Relaxed structures: amorphous SiO2/HfO2 with an oxide layer of 75% Ra and 25% Zr

Each slab has the added oxide between SiO2 below and HfO2 above. Learned potentials melted, quenched and relaxed it. DFT then relaxed only its middle, for up to 12 steps.

A slab (Hf24O106Ra6Si24Zr2), relaxed in r2SCAN:
162
Lattice="10.5 0 0 0 10.5 0 0 0 30" pbc="T T F"
O 0.985 2.749 5.232
O 1.237 5.369 5.359
O 4.037 5.784 5.43
O 2.121 0.061 5.606
O 10.129 0.573 5.607
O 2.299 7.861 5.584
O 9.185 4.072 5.815
Si 1.067 1.28 5.941
Si 0.334 4.105 5.929
O 6.572 4.59 5.918
Si 2.515 6.272 5.907
O 8.583 8.67 5.911
O 7.373 2.01 5.994
O 6.233 7.219 5.978
Si 5.492 5.781 6.244
Si 7.741 3.559 6.445
Si 1.964 9.177 6.481
Si 9.562 9.841 6.519
O 6.373 9.893 6.451
Si 7.108 8.425 6.61
Si 7.122 0.737 7.009
O 0.416 9.106 7.031
O 8.574 0.166 7.536
O 1.441 1.63 7.51
O 0.587 4.054 7.53
O 2.531 6.176 7.524
O 5.068 5.57 7.804
O 2.905 9.26 7.807
O 7.752 3.458 8.101
O 3.155 3.699 8.075
Si 1.657 3.068 8.246
O 7.347 8.009 8.17
O 6.284 1.317 8.265
Si 3.575 5.255 8.359
Si 6.76 2.627 9.161
Si 2.967 9.699 9.329
O 3.349 0.792 9.525
O 5.546 3.59 9.661
Si 7.679 8.365 9.7
O 1.469 2.744 9.816
O 3.654 5.301 9.996
O 1.512 9.428 10.005
O 8.849 9.488 10
O 3.927 8.775 10.209
O 8.13 6.979 10.447
O 6.375 9.038 10.356
Si 2.613 1.83 10.528
O 7.359 2.112 10.549
Si 4.545 4.162 10.793
O 3.603 2.88 11.285
Si 5.108 8.758 11.312
O 1.852 0.872 11.609
Si 1.487 9.718 11.589
Si 8.994 9.846 11.586
Si 8.54 7.125 12.03
O 5.21 7.296 11.973
O 8.823 0.832 12.103
O 5.228 4.758 12.143
O 10.488 9.553 12.136
Si 7.652 1.979 12.175
O 8.142 8.695 12.337
O 10.015 6.774 12.491
O 4.92 9.872 12.454
O 2.243 8.918 12.717
O 8.15 3.3 12.841
Si 5.784 6.111 12.9
O 7.453 6.267 12.935
O 6.502 1.247 13.085
Si 5.704 10.489 13.785
Ra 2.309 1.302 14.089
Ra 9.879 4.584 14.096
Zr 0.661 8.114 14.05
O 5.535 6.292 14.484
O 6.605 9.331 14.487
O 1.506 6.552 14.713
O 9.149 8.116 14.82
O 4.658 0.576 14.863
Zr 7.286 7.511 15.21
O 1.145 9.635 15.264
O 0.446 2.158 15.666
O 8.333 5.83 16.235
Ra 9.347 10.312 16.429
Ra 3.134 5.835 16.555
O 0.264 4.937 16.784
O 6.652 8.045 17.009
Ra 3.198 0.101 17.122
Si 9.585 6.006 17.259
Hf 0.715 3.03 17.367
O 2.748 3.222 17.38
O 10.038 7.588 17.374
O 9.397 2.438 18.133
Ra 6.588 2.687 18.101
O 7.414 10.265 18.815
O 1.502 1.403 18.923
O 9.413 5.659 18.857
Hf 6.386 8.4 18.933
O 1.454 9.229 19.029
O 4.531 9.421 19.009
O 4.481 1.489 19.093
O 4.759 4.169 19.235
O 1.573 6.703 19.214
O 4.683 6.934 19.154
O 1.012 3.833 19.429
Hf 10.285 7.924 19.357
Hf 3.08 2.925 19.493
O 8.165 7.725 19.672
Hf 3.053 8.133 19.753
Hf 9.611 3.113 20.026
O 7.78 3.972 20.07
O 9.906 9.68 20.395
Hf 1.231 0.258 20.574
Hf 4.735 0.285 20.704
Hf 4.691 5.534 20.674
Hf 8.351 5.803 20.708
Hf 1.256 5.388 20.793
Hf 7.922 10.318 20.787
O 2.983 4.336 20.994
O 6.261 9.261 20.956
O 6.566 1.355 21.116
O 2.963 9.608 21.075
O 2.972 1.613 21.174
O 10.028 1.563 21.168
O 6.47 6.38 21.183
O 10.195 6.96 21.173
O 9.987 4.529 21.339
O 3.073 6.818 21.265
O 1.261 0.382 22.865
O 4.77 0.385 22.862
O 8.271 0.385 22.858
O 1.259 5.633 22.866
O 4.768 5.638 22.862
O 8.266 5.638 22.869
O 1.264 2.906 23.064
O 4.767 2.909 23.055
O 8.265 2.912 23.056
O 1.274 8.159 23.061
O 4.773 8.162 23.053
O 8.276 8.159 23.061
Hf 3.017 1.794 23.35
Hf 6.518 1.794 23.343
Hf 10.013 1.791 23.348
Hf 3.023 7.045 23.348
Hf 6.523 7.045 23.349
Hf 10.023 7.042 23.355
Hf 1.265 4.377 24.45
Hf 4.768 4.379 24.444
Hf 8.265 4.378 24.449
Hf 1.274 9.627 24.45
Hf 4.776 9.627 24.445
Hf 8.276 9.63 24.445
O 3.019 0.418 24.818
O 6.527 0.418 24.813
O 10.017 0.416 24.819
O 3.015 5.669 24.816
O 6.514 5.67 24.822
O 10.017 5.667 24.826
O 3.019 3.229 24.875
O 6.515 3.228 24.872
O 10.011 3.225 24.876
O 3.029 8.477 24.876
O 6.522 8.478 24.874
O 10.027 8.474 24.882

A slab (Hf24O106Ra6Si24Zr2), relaxed in r2SCAN:
162
Lattice="10.5 0 0 0 10.5 0 0 0 30" pbc="T T F"
O 5.09 1.649 5.383
O 2.459 2.173 5.399
O 3.092 10.142 5.365
O 7.808 2.2 5.648
O 2.63 7.328 5.672
Si 3.602 1.123 5.868
O 6.095 4.151 5.909
O 10.441 2.784 5.963
O 9.418 0.23 6.126
Si 6.279 2.517 6.1
O 2.141 4.635 6.056
O 0.182 6.115 6.118
Si 3.26 8.761 6.216
Si 1.507 3.139 6.295
Si 9.194 1.832 6.424
Si 1.749 6.162 6.448
O 4.846 8.746 6.439
O 8.343 5.433 6.555
O 9.32 8.074 6.683
Si 6.777 5.261 6.9
O 6.265 6.781 6.855
O 7.219 9.412 6.978
Si 9.443 6.507 7.054
Si 8.832 9.543 7.079
Si 6.088 8.315 7.345
O 3.617 1.126 7.499
O 6.202 2.205 7.699
O 2.619 8.9 7.693
O 1.699 2.822 7.89
O 8.988 1.961 8.049
O 1.749 6.509 8.056
O 6.53 4.688 8.4
Si 3.077 2.262 8.526
O 4.138 3.494 8.626
O 9.324 9.931 8.577
O 9.465 6.393 8.686
Si 5.746 3.326 8.777
Si 2.61 7.685 8.768
O 5.972 8.357 8.978
O 3.969 6.852 9.082
Si 9.053 0.857 9.25
O 0.086 3.803 9.5
O 2.387 1.992 10.013
O 10.4 1.192 10.091
Si 5.213 7.264 10.051
O 7.818 0.597 10.22
Si 0.809 2.516 10.219
Si 9.299 7.142 10.189
O 2.259 8.242 10.218
O 6.071 2.873 10.286
O 7.868 7.768 10.453
O 5.693 5.859 10.723
O 10.325 8.343 10.708
Si 9.842 4.23 10.912
O 8.408 3.559 11.146
O 9.768 5.812 11.084
Zr 6.652 9.63 11.063
O 5.012 0.334 11.22
O 5.111 8.237 11.32
Si 1.254 8.766 11.369
Si 6.965 2.969 11.656
O 0.403 3.145 11.717
O 1.652 10.29 11.749
Zr 3.383 1.082 12.053
Si 5.721 5.627 12.343
O 3.224 3.19 12.399
O 6.28 4.133 12.598
O 7.127 1.745 12.655
O 7.706 9.124 12.742
O 1.356 7.977 12.816
O 1.492 5.412 12.859
O 4.185 5.643 12.955
Ra 9.583 0.816 13.105
O 6.738 6.656 13.103
Si 2.9 4.559 13.205
O 9.479 6.972 13.357
Si 0.616 6.678 13.504
Si 7.969 7.692 13.542
O 3.713 0.61 13.802
Ra 4.365 8.51 14.294
O 2.821 4.197 14.786
Ra 5.386 2.566 15.041
O 0.868 6.532 15.104
O 7.811 8.008 15.091
O 10.273 3.858 15.484
O 9.619 0.831 15.724
O 5.792 5.309 15.991
O 5.617 10.304 15.957
Hf 1.437 4.89 16.147
Ra 8.428 5.849 16.477
O 3.096 9.034 16.566
Hf 9.662 2.437 16.718
O 7.736 3.055 16.818
O 3.011 5.894 17.035
Ra 7.91 9.715 17.128
Hf 4.284 10.295 17.327
O 3.396 1.566 17.392
Hf 4.88 5.832 17.525
O 0.851 3.006 17.792
O 0.425 5.554 17.801
O 5.734 7.6 18.049
Ra 1.529 7.963 18.312
O 6.149 1.162 18.441
O 9.032 7.602 18.537
O 8.946 1.535 18.714
O 5.524 4.202 18.688
Hf 7.3 2.936 18.787
Hf 2.27 2.097 18.918
O 8.842 4.175 19.224
O 1.274 0.335 19.253
O 4.289 9.665 19.369
O 2.514 4.197 19.457
Hf 0.291 4.524 19.5
O 4.238 6.273 20.015
Hf 5.477 7.869 20
Hf 5.354 0.768 20.181
Hf 10.119 0.832 20.152
O 3.838 2.173 20.254
Hf 4.302 4.244 20.289
Hf 9.053 7.514 20.411
O 9.534 9.479 20.408
O 0.768 2.605 20.549
O 0.3 6.297 20.48
O 7.047 6.685 20.576
O 6.485 2.567 20.684
O 6.498 9.613 20.707
O 5.174 0.919 22.293
O 10.425 0.924 22.282
O 5.17 4.414 22.295
O 10.42 4.42 22.282
O 5.171 7.91 22.295
O 10.422 7.922 22.284
O 2.454 0.919 22.477
O 7.702 0.917 22.487
O 2.45 4.423 22.48
O 7.697 4.414 22.495
O 2.451 7.922 22.479
O 7.7 7.917 22.49
Hf 1.336 2.67 22.761
Hf 6.585 2.664 22.782
Hf 1.335 6.171 22.763
Hf 6.585 6.165 22.782
Hf 1.337 9.671 22.763
Hf 6.589 9.666 22.777
Hf 3.92 0.917 23.874
Hf 9.178 0.918 23.872
Hf 3.918 4.419 23.876
Hf 9.177 4.415 23.874
Hf 3.919 7.918 23.876
Hf 9.175 7.918 23.873
O 10.473 2.671 24.239
O 10.471 6.169 24.24
O 5.215 9.667 24.245
O 10.471 9.673 24.238
O 2.773 2.67 24.29
O 5.215 2.665 24.254
O 8.03 2.664 24.307
O 2.773 6.172 24.295
O 5.216 6.163 24.254
O 8.031 6.169 24.303
O 2.772 9.669 24.298
O 8.029 9.669 24.304

A slab (Hf24O106Ra6Si24Zr2), relaxed in r2SCAN:
162
Lattice="10.5 0 0 0 10.5 0 0 0 30" pbc="T T F"
O 4.387 8.602 5.308
O 2.157 7.042 5.447
O 7.006 9.18 5.473
O 1.742 9.541 5.526
O 4.971 0.527 5.718
O 9.665 8.575 5.735
Si 2.89 8.423 5.883
Si 5.517 9.542 6.024
O 10.315 5.756 6.127
O 5.868 2.868 6.162
O 2.182 4.626 6.187
O 7.888 6.806 6.231
O 10.125 0.453 6.255
O 8.047 4.34 6.332
Si 8.16 8.385 6.306
Si 0.329 9.527 6.345
Si 1.388 6 6.425
O 3.144 2.26 6.47
Si 4.702 1.822 6.629
O 0.4 2.81 6.646
Si 8.85 5.644 6.796
Si 1.938 3.24 6.95
Si 7.188 3.207 7.054
Si 9.874 1.693 7.227
O 8.286 2.009 7.209
O 3.113 8.473 7.5
O 5.635 9.435 7.638
O 8.072 8.752 7.9
O 0.643 9.047 7.883
O 1.496 6.551 7.956
O 4.987 1.571 8.221
O 8.966 5.626 8.419
Si 1.843 8.073 8.424
O 1.97 3.516 8.535
O 6.578 3.609 8.524
O 10.328 1.296 8.712
Si 6.776 9.222 8.764
Si 5.541 2.618 9.331
O 7.364 10.371 9.742
O 4.205 3.339 9.849
O 5.962 8.218 9.799
Si 2.634 2.995 9.904
Si 9.363 6.164 9.909
O 2.267 8.112 9.923
O 9.913 7.712 10.076
Si 0.375 1.26 10.239
O 2.018 1.494 10.163
O 0.104 5.308 10.518
O 6.081 1.837 10.621
O 10.399 10.3 10.709
O 8.025 5.919 10.763
Si 6.872 0.525 11.163
O 2.214 3.866 11.178
O 10.314 2.398 11.266
Si 5.47 8.302 11.344
Si 10.217 8.817 11.263
Si 2.399 7.838 11.491
Si 1.236 5.041 11.623
O 3.9 8.321 11.802
O 2.196 6.302 11.943
O 5.973 9.775 11.883
Si 7.176 5.827 12.141
O 6.08 7.049 12.128
O 1.116 8.594 12.106
O 8.964 8.636 12.257
O 7.779 0.97 12.367
O 6.513 4.42 12.431
Si 10.403 2.814 12.874
O 0.6 4.475 13.016
O 8.199 6.259 13.348
O 9.01 3.228 13.512
Zr 7.025 2.809 13.631
Si 8.741 7.771 13.628
O 5.449 1.54 13.658
O 0.762 1.84 13.752
Zr 6.451 10.313 14.209
O 10.176 7.583 14.329
O 7.695 8.571 14.531
Ra 3.129 2.479 14.588
O 7.725 0.932 15.127
Hf 0.452 5.87 15.159
O 6.957 3.578 15.391
O 5.218 9.928 15.635
O 1.367 4.228 15.858
O 4.189 4.673 15.984
O 1.939 6.747 15.971
Ra 9.699 9.679 16.218
Ra 9.496 2.97 16.279
Ra 6.509 5.843 16.563
O 9.553 5.891 16.573
O 2.106 0.91 16.743
Ra 3.187 8.929 16.842
Hf 2.746 5.144 17.111
Ra 6.174 1.583 17.352
O 8.767 1.035 17.849
O 8.431 8.29 18.041
O 3.912 6.614 18.183
O 3.434 3.276 18.322
O 0.558 8.069 18.402
Hf 2.255 1.535 18.536
O 7.394 3.696 18.482
O 1.02 5.359 18.503
Hf 9.724 6.535 18.535
O 0.542 2.667 18.738
O 3.773 0.206 19.148
O 7.621 6.376 19.289
O 1.002 0.201 19.45
Hf 9.652 1.206 19.511
O 6.522 10.168 19.508
Hf 7.708 8.502 19.842
Hf 0.863 4.157 20.103
Hf 7.62 4.546 20.144
O 9.597 5.075 20.074
Hf 4.032 6.675 20.123
Hf 4.137 3.553 20.221
Hf 0.585 8.883 20.188
O 5.455 5.074 20.295
O 9.207 9.955 20.286
O 2.76 5.1 20.43
O 9.511 7.598 20.634
O 5.614 8 20.639
Hf 4.982 10.424 20.59
O 5.481 2.032 20.662
O 2.37 2.518 20.693
O 2.417 7.888 20.679
O 9.172 2.649 20.752
O 0.577 3.816 22.337
O 4.077 3.816 22.338
O 7.579 3.813 22.338
O 0.585 9.067 22.333
O 4.084 9.062 22.334
O 7.578 9.065 22.336
O 0.578 1.29 22.531
O 4.08 1.288 22.524
O 7.575 1.288 22.529
O 0.574 6.539 22.532
O 4.078 6.537 22.534
O 7.582 6.535 22.526
Hf 2.329 2.406 22.817
Hf 5.827 2.408 22.819
Hf 9.326 2.405 22.819
Hf 2.327 7.653 22.817
Hf 5.831 7.653 22.818
Hf 9.327 7.655 22.817
Hf 0.573 5.068 23.922
Hf 4.075 5.067 23.924
Hf 7.578 5.069 23.921
Hf 0.579 10.318 23.917
Hf 4.08 10.318 23.915
Hf 7.577 10.32 23.92
O 2.332 0.964 24.34
O 5.825 0.968 24.347
O 9.326 0.968 24.346
O 2.325 3.772 24.293
O 5.825 3.775 24.294
O 9.325 3.775 24.293
O 2.321 6.214 24.346
O 5.83 6.216 24.345
O 2.332 9.022 24.288
O 5.831 9.025 24.29
O 9.332 9.028 24.285
O 9.324 6.22 24.352

A slab (Hf24O106Ra6Si24Zr2), relaxed in r2SCAN:
162
Lattice="10.5 0 0 0 10.5 0 0 0 30" pbc="T T F"
O 2.104 0.169 5.439
O 1.002 2.716 5.377
O 2.278 7.878 5.398
O 9.487 4.816 5.494
O 1.642 5.239 5.505
O 3.65 2.209 5.642
O 10.461 9.365 5.701
Si 0.465 4.179 5.919
Si 2.14 1.703 5.991
Si 1.547 9.244 5.98
O 7.857 9.764 6.047
O 6.905 5.936 6.142
O 4.192 6.049 6.084
Si 2.596 6.413 6.103
O 9.032 7.354 6.084
O 5.622 3.816 6.241
O 6.033 1.217 6.413
Si 8.516 5.862 6.355
Si 9.152 8.893 6.513
Si 4.952 2.414 6.589
Si 5.515 5.344 6.756
Si 6.982 0.121 7.115
O 0.287 3.91 7.509
O 2.01 1.713 7.627
O 1.738 9.137 7.584
O 2.138 6.531 7.658
O 8.753 5.523 7.919
O 6.092 9.52 7.945
O 8.085 0.843 8.099
O 4.447 2.524 8.14
O 9.304 9.105 8.148
O 5.449 5.414 8.392
O 3.814 0.083 8.507
Si 2.284 7.912 8.48
Si 9.769 4.477 8.609
Si 3.244 1.565 8.669
O 3.886 8.082 8.729
Si 4.805 9.402 8.916
Si 8.989 10.379 9.121
O 8.844 3.354 9.325
O 0.184 5.331 9.601
O 10.264 0.631 9.832
Si 5.932 5.837 9.896
O 6.57 7.356 9.938
O 1.47 7.913 9.879
O 2.566 1.552 10.127
O 8.04 9.688 10.325
O 7.113 4.885 10.395
O 5.367 9.578 10.449
O 0.582 3.065 10.607
Si 0.967 1.533 10.668
Si 8.264 3.821 10.76
Si 6.757 8.744 10.759
Si 0.591 4.687 11.047
O 4.744 5.677 11.007
O 2.301 4.655 11.303
O 7.541 2.535 11.52
Si 1.305 7.593 11.49
O 9.444 4.417 11.712
Si 3.367 5.718 11.888
O 0.549 6.181 11.872
O 2.871 7.269 11.925
O 1.124 0.992 12.147
O 6.863 8.458 12.345
O 0.509 8.638 12.35
Ra 3.622 0.671 12.888
Ra 9.4 0.01 13.028
Si 6.975 3.012 12.965
O 7.119 4.63 13.082
O 5.44 2.83 13.41
O 3.65 5.318 13.486
Ra 9.191 6.489 13.677
Si 6.38 8.469 13.974
O 7.964 2.29 14.082
Zr 5.537 4.949 14.317
O 5.111 9.393 14.257
O 5.979 6.9 14.399
O 7.763 8.836 14.703
O 0.947 3.792 15.246
Zr 2.402 5.042 15.444
O 10.418 0.49 15.499
O 1.514 6.847 15.545
O 2.856 1.625 15.596
Si 7.617 2.696 15.633
O 7.189 4.293 15.665
O 4.333 4.193 15.831
O 6.387 1.814 16.139
Hf 0.913 1.944 16.149
O 9.416 6.266 16.334
O 8.956 2.771 16.575
Hf 4.447 2.171 16.659
Ra 4.173 8.454 16.726
Ra 8.315 9.882 17.134
Hf 8.594 4.752 17.202
O 2.24 5.329 17.442
Hf 0.691 6.699 17.392
O 4.571 0.385 17.668
O 1.328 1.762 18.079
O 6.373 8.254 18.242
O 7.083 4.93 18.413
O 10.266 4.916 18.413
O 1.89 8.071 18.394
O 4.198 2.77 18.541
O 9.814 7.902 18.466
O 6.808 1.172 18.949
O 9.653 0.927 19.441
Hf 4.84 1.068 19.483
O 2.901 0.107 19.923
Hf 1.031 1.179 19.889
Ra 3.372 4.924 19.888
O 4.13 7.888 19.88
Hf 6.126 8.197 20.094
Hf 2.391 8.673 20.18
Hf 6.976 4.557 20.325
Hf 9.541 7.978 20.339
O 8.124 9.377 20.286
Hf 7.989 1.014 20.412
O 8.579 3.283 20.441
Hf 10.084 4.66 20.35
O 8.614 6.114 20.507
O 0.819 3.019 20.76
O 5.768 2.959 20.792
O 5.885 6.232 20.818
O 0.691 6.468 20.784
O 0.555 9.612 20.772
O 5.657 10.08 20.809
O 7.248 1.148 22.451
O 2.001 1.152 22.463
O 2.004 4.65 22.47
O 7.251 4.655 22.454
O 2.001 8.145 22.463
O 7.249 8.147 22.458
O 4.721 1.141 22.651
O 9.976 1.151 22.653
O 4.726 4.644 22.66
O 9.977 4.647 22.657
O 4.724 8.141 22.657
O 9.976 8.149 22.651
Hf 5.837 2.893 22.935
Hf 0.595 6.398 22.948
Hf 5.843 6.394 22.945
Hf 0.592 9.898 22.943
Hf 5.838 9.893 22.94
Hf 0.594 2.899 22.951
Hf 3.257 1.14 24.048
Hf 8.504 1.147 24.037
Hf 8.504 4.647 24.04
Hf 3.256 8.139 24.048
Hf 8.507 8.148 24.04
Hf 3.26 4.641 24.053
O 1.965 2.892 24.426
O 7.212 2.9 24.402
O 1.964 6.4 24.425
O 7.214 6.399 24.419
O 1.965 9.897 24.414
O 7.213 9.903 24.409
O 4.408 2.887 24.47
O 9.652 2.896 24.472
O 4.408 6.389 24.475
O 9.654 6.4 24.466
O 4.408 9.89 24.473
O 9.654 9.898 24.466

A slab (Hf24O106Ra6Si24Zr2), relaxed in r2SCAN:
162
Lattice="10.5 0 0 0 10.5 0 0 0 30" pbc="T T F"
O 3.56 4.599 5.348
O 1.228 3.155 5.551
O 6.222 5.467 5.602
O 5.62 2.829 5.674
O 1.014 5.761 5.701
O 0.452 0.403 5.946
Si 5.069 4.354 5.995
Si 2.032 4.522 6
O 8.871 6.285 6.016
O 6.392 0.08 6.059
O 6.923 8.059 6.123
O 0.21 8.219 6.206
Si 7.275 6.494 6.357
Si 0.953 1.858 6.512
Si 10.4 6.647 6.502
Si 6.131 1.59 6.626
Si 7.186 9.444 6.938
Si 10.399 9.663 6.878
O 8.786 9.761 7.049
O 2.431 1.623 7.121
O 7.603 1.926 7.186
O 10.278 2.245 7.566
O 4.848 4.446 7.601
O 2.263 4.556 7.612
O 5.017 1.381 7.78
O 8.531 4.134 7.941
O 7.056 6.276 7.949
Si 8.781 2.547 8.073
O 0.083 6.417 8.112
Si 3.51 1.493 8.314
O 0.661 9.747 8.324
O 6.623 9.384 8.473
Si 3.548 4.322 8.571
Si 7.683 5.137 8.88
O 3.064 0.186 9.123
O 3.448 2.837 9.218
O 8.612 2.198 9.661
Si 10.273 6.278 9.676
O 6.566 4.432 9.798
O 3.556 5.371 9.79
Si 0.802 9.135 9.837
O 8.745 5.822 9.894
Si 6.424 9.528 10.088
O 10.443 7.812 10.164
O 0.7 5.104 10.339
O 2.309 8.68 10.276
O 6.78 0.56 10.519
Si 3.349 9.901 10.499
O 4.87 9.397 10.587
O 7.275 8.351 10.817
O 0.391 10.383 10.784
Si 7.852 1.679 11.007
O 1.089 2.455 11.147
Si 6.477 4.471 11.417
Si 3.631 5.329 11.398
Si 0.936 4.024 11.543
O 2.789 0.4 11.682
Si 1.202 0.923 11.737
O 7.107 2.984 11.85
O 4.915 4.452 11.857
O 7.036 5.871 11.966
O 3.622 6.822 11.964
O 8.796 1.022 12.087
O 2.428 4.472 12.165
Si 7.545 7.422 12.16
O 9.163 7.265 12.412
O 10.314 4.224 12.649
O 1.359 7.59 13.146
O 0.677 0.828 13.258
Si 2.998 7.428 13.367
O 6.799 8.141 13.379
Si 10.265 7.532 13.578
O 3.782 8.766 13.782
Hf 9.237 0.378 13.947
O 7.065 0.523 14.178
O 9.89 8.956 14.241
O 4.881 3.142 14.448
O 7.693 4.454 14.411
Hf 6.819 2.624 14.477
Zr 9.708 4.33 14.529
O 3.273 6.239 14.458
Hf 5.647 9.473 14.505
O 9.028 2.324 14.594
Zr 3.225 4.275 14.607
O 10.102 6.371 14.727
O 1.334 3.697 15.088
Ra 2.138 0.588 15.52
O 4.58 0.052 15.828
O 9.729 0.368 16.036
O 6.061 8.501 16.096
O 7.083 2.531 16.423
Ra 6.663 6.004 16.506
O 3.323 4.194 16.557
O 9.846 3.895 16.699
Hf 9.005 2.046 16.799
Ra 10.381 8.119 16.945
Hf 1.425 4.044 17.277
O 2.581 9.257 17.413
Hf 4.558 9.148 17.492
O 4.789 7.138 17.898
O 1.241 2.167 18.05
O 1.104 5.861 18.112
Ra 4.837 2.7 18.204
O 8.42 6.908 18.356
O 5.403 0.198 18.517
O 8.583 1.701 18.682
O 5.745 4.913 19.038
O 2.556 3.982 19.326
O 9.622 9.357 19.397
Hf 5.023 6.576 19.766
O 4.395 8.723 19.764
Hf 1.537 2.421 20.099
Ra 8.097 4.164 20.075
Hf 1.419 5.556 20.052
Hf 8.544 7.742 20.08
Ra 1.778 9.322 20.055
Hf 8.638 0.45 20.169
O 0.257 3.983 20.338
O 7.228 9.368 20.308
Hf 5.452 10.24 20.408
O 3.218 1.251 20.622
O 10.454 1.199 20.746
O 3.194 6.411 20.669
O 6.866 6.7 20.746
O 10.333 6.781 20.682
O 6.838 1.356 20.763
O 1.605 2.816 22.385
O 5.107 2.819 22.382
O 8.599 2.822 22.386
O 1.621 8.065 22.378
O 5.114 8.068 22.378
O 8.607 8.07 22.384
O 1.61 0.29 22.574
O 5.114 0.293 22.573
O 8.612 0.292 22.576
O 1.613 5.538 22.577
O 5.113 5.54 22.58
O 8.613 5.543 22.587
Hf 3.361 1.407 22.862
Hf 6.861 1.411 22.865
Hf 10.361 1.406 22.867
Hf 3.365 6.656 22.864
Hf 6.861 6.659 22.87
Hf 10.365 6.653 22.867
Hf 1.611 4.069 23.97
Hf 5.11 4.07 23.97
Hf 8.609 4.071 23.974
Hf 1.615 9.318 23.963
Hf 5.114 9.321 23.962
Hf 8.612 9.322 23.968
O 3.36 2.776 24.337
O 6.854 2.777 24.343
O 10.355 2.774 24.34
O 3.369 8.027 24.335
O 6.859 8.029 24.342
O 10.37 8.024 24.334
O 3.359 5.219 24.395
O 6.86 5.22 24.399
O 10.365 5.216 24.4
O 3.362 10.469 24.387
O 6.864 10.471 24.39
O 10.363 10.465 24.393

A slab (Hf24O106Ra6Si24Zr2), relaxed in r2SCAN:
162
Lattice="10.5 0 0 0 10.5 0 0 0 30" pbc="T T F"
O 8.038 7.598 5.379
O 9.515 9.741 5.401
O 1.297 8.131 5.464
O 1.598 0.231 5.629
O 1.614 5.299 5.581
O 8.597 4.931 5.764
O 2.584 2.646 5.878
O 6.602 9.758 5.858
Si 8.099 9.102 6.008
Si 0.568 9.525 5.962
O 4.185 0.449 6.339
Si 8.619 6.443 6.343
Si 1.216 6.733 6.305
O 0.085 3.268 6.376
Si 1.607 3.85 6.386
Si 2.69 1.112 6.461
O 10.165 6.702 6.744
Si 9.147 3.828 6.84
O 7.977 2.748 7.006
Si 5.559 10.349 6.997
O 2.138 6.81 7.64
O 8.351 9.051 7.62
O 0.426 9.484 7.588
O 6.371 1.012 7.744
O 7.773 6.522 7.715
O 2.039 4.202 7.905
O 2.243 1.185 8.031
O 9.152 0.88 8.206
Si 7.746 1.691 8.201
O 5.19 9.317 8.229
O 9.245 4.48 8.348
Si 9.56 9.828 8.376
Si 2.451 5.575 8.653
Si 8.066 5.465 8.896
O 4.051 5.562 8.898
O 6.657 4.666 8.975
Si 2.344 1.112 9.648
O 7.564 2.274 9.672
O 4.955 3.002 9.72
Si 5.195 4.648 9.66
O 3.716 0.318 9.813
Si 4.962 9.849 9.788
O 1.439 5.734 9.883
O 9.382 9.346 9.919
O 8.594 6.158 10.201
O 1.329 0.12 10.444
Si 6.15 2.126 10.433
O 5.99 0.464 10.541
O 2.251 2.502 10.489
O 4.787 8.514 10.71
O 5.414 5.182 11.181
Si 1.473 5.907 11.476
Si 9.395 9.162 11.545
O 2.592 7.054 11.73
Si 8.848 6.287 11.772
O 6.426 2.859 11.859
O 0.433 8.761 11.926
Si 1.52 9.957 11.94
Si 1.905 2.997 12.03
Si 3.811 8.084 11.969
O 2.196 4.616 12.127
O 10.448 6.024 12.061
O 8.53 7.861 12.067
O 3.038 9.477 12.284
O 0.325 2.888 12.368
Si 6.296 4.462 12.376
O 8.934 10.487 12.352
O 7.807 5.229 12.476
O 1.143 0.451 13.116
O 2.922 2.398 13.143
O 4.722 7.484 13.158
Ra 6.482 0.485 13.524
Zr 9.822 1.579 13.516
O 5.614 4.46 13.783
O 8.189 2.283 14.217
Si 5.071 7.809 14.747
Zr 2.316 1.274 14.811
Ra 3.255 4.984 14.894
O 5.124 9.41 14.863
O 0.288 1.501 15.278
O 6.422 7.105 15.272
O 2.264 9.856 15.368
Ra 7.63 4.564 15.576
O 3.849 7.494 15.765
O 7.981 9.661 15.889
O 2.235 2.866 16.018
O 4.1 1.105 16.133
O 9.003 6.814 16.434
Hf 3.837 9.567 16.527
Ra 0.106 9.405 16.727
O 10.103 4.308 16.841
Hf 7.442 8.103 16.808
O 4.736 4.037 17.102
Hf 0.252 2.473 17.467
O 9.339 1.133 17.568
Ra 6.774 1.29 17.635
O 5.719 9.242 17.556
Hf 3.458 2.512 17.676
Hf 10.043 5.972 17.904
O 1.701 1.002 18.091
O 1.14 7.021 18.234
O 1.86 3.675 18.293
O 3.07 8.971 18.304
O 7.135 3.99 18.372
O 6.468 6.848 18.457
O 8.727 8.205 18.619
Hf 5.399 4.981 18.832
O 4.21 1.048 18.94
O 4.061 6.586 19.337
Hf 5.063 8.379 19.262
O 9.892 2.974 19.385
O 4.078 3.689 19.624
O 9.177 5.667 19.676
Hf 2.705 0.164 19.899
Hf 2.258 7.446 19.889
Ra 9.37 0.199 20.058
Hf 8.195 3.7 20.086
Hf 7.814 7.117 20.057
Hf 2.19 3.784 20.208
O 7.195 2.057 20.462
O 6.647 8.773 20.497
O 1.227 9.128 20.476
O 1.674 1.88 20.636
O 6.668 5.398 20.581
O 1.522 5.625 20.597
O 3.81 9.039 20.603
O 2.741 0.261 22.239
O 7.991 0.261 22.243
O 2.738 3.761 22.241
O 7.99 3.761 22.245
O 2.741 7.261 22.237
O 7.992 7.26 22.243
O 0.212 0.261 22.431
O 5.463 0.261 22.435
O 0.211 3.762 22.436
O 5.461 3.759 22.435
O 0.212 7.262 22.434
O 5.465 7.26 22.434
Hf 1.327 2.012 22.722
Hf 6.578 2.011 22.727
Hf 1.326 5.513 22.721
Hf 6.577 5.509 22.725
Hf 1.328 9.011 22.72
Hf 6.579 9.011 22.725
Hf 3.991 0.259 23.825
Hf 9.243 0.26 23.826
Hf 3.99 3.759 23.826
Hf 9.241 3.76 23.829
Hf 3.991 7.26 23.822
Hf 9.242 7.261 23.828
O 2.695 2.013 24.197
O 7.947 2.013 24.202
O 10.389 2.009 24.249
O 2.694 5.515 24.196
O 5.136 5.509 24.247
O 7.945 5.512 24.201
O 10.388 5.511 24.25
O 2.696 9.014 24.195
O 5.138 9.009 24.248
O 7.947 9.013 24.2
O 10.389 9.011 24.248
O 5.138 2.01 24.252
